Relaxed crystal structures

Ba2O (P4/nmm), relaxed in rev-vdW-DF2:
{"group": "P4/nmm", "origin": 2, "cell": {"a": 5.112, "c": 9.196}, "sites": [["Ba", "2a", 0.75, 0.25, 0], ["Ba", "2c", 0.25, 0.25, 0.3545], ["O", "2c", 0.25, 0.25, 0.0892]]}

BaMgSi (P4/nmm), relaxed in rev-vdW-DF2:
{"group": "P4/nmm", "origin": 2, "cell": {"a": 4.617, "c": 7.811}, "sites": [["Mg", "2a", 0.75, 0.25, 0], ["Ba", "2c", 0.25, 0.25, 0.3412], ["Si", "2c", 0.25, 0.25, 0.7939]]}

LiBaAs (P4/nmm), relaxed in rev-vdW-DF2:
{"group": "P4/nmm", "origin": 2, "cell": {"a": 4.634, "c": 7.223}, "sites": [["Li", "2a", 0.75, 0.25, 0], ["Ba", "2c", 0.25, 0.25, 0.3183], ["As", "2c", 0.25, 0.25, 0.795]]}

BaZnSi (P4/nmm), relaxed in rev-vdW-DF2:
{"group": "P4/nmm", "origin": 2, "cell": {"a": 4.473, "c": 7.537}, "sites": [["Zn", "2a", 0.75, 0.25, 0], ["Ba", "2c", 0.25, 0.25, 0.3204], ["Si", "2c", 0.25, 0.25, 0.8123]]}

BaAlSi (P4/nmm), relaxed in rev-vdW-DF2:
{"group": "P4/nmm", "origin": 2, "cell": {"a": 4.443, "c": 7.856}, "sites": [["Al", "2a", 0.75, 0.25, 0], ["Ba", "2c", 0.25, 0.25, 0.3314], ["Si", "2c", 0.25, 0.25, 0.8229]]}

BaAlSi (P4/nmm), no spin, relaxed in rev-vdW-DF2:
{"group": "P4/nmm", "origin": 2, "cell": {"a": 4.416, "c": 7.982}, "sites": [["Al", "2a", 0.75, 0.25, 0], ["Ba", "2c", 0.25, 0.25, 0.3307], ["Si", "2c", 0.25, 0.25, 0.8249]]}

BaMgGe (P4/nmm), relaxed in rev-vdW-DF2:
{"group": "P4/nmm", "origin": 2, "cell": {"a": 4.652, "c": 7.849}, "sites": [["Mg", "2a", 0.75, 0.25, 0], ["Ba", "2c", 0.25, 0.25, 0.3404], ["Ge", "2c", 0.25, 0.25, 0.7911]]}

BaBeSi (P4/nmm), relaxed in rev-vdW-DF2:
{"group": "P4/nmm", "origin": 2, "cell": {"a": 4.222, "c": 7.633}, "sites": [["Be", "2a", 0.75, 0.25, 0], ["Ba", "2c", 0.25, 0.25, 0.3146], ["Si", "2c", 0.25, 0.25, 0.8408]]}

BaCaSi (P4/nmm), relaxed in rev-vdW-DF2:
{"group": "P4/nmm", "origin": 2, "cell": {"a": 4.981, "c": 7.891}, "sites": [["Ca", "2a", 0.75, 0.25, 0], ["Ba", "2c", 0.25, 0.25, 0.3639], ["Si", "2c", 0.25, 0.25, 0.7794]]}

BaCdSi (P4/nmm), relaxed in r2SCAN+rVV10:
{"group": "P4/nmm", "origin": 2, "cell": {"a": 4.629, "c": 7.823}, "sites": [["Cd", "2a", 0.75, 0.25, 0], ["Ba", "2c", 0.25, 0.25, 0.3302], ["Si", "2c", 0.25, 0.25, 0.7922]]}

BaMgSn (P4/nmm), relaxed in rev-vdW-DF2:
{"group": "P4/nmm", "origin": 2, "cell": {"a": 4.909, "c": 8.115}, "sites": [["Mg", "2a", 0.75, 0.25, 0], ["Ba", "2c", 0.25, 0.25, 0.3325], ["Sn", "2c", 0.25, 0.25, 0.7847]]}
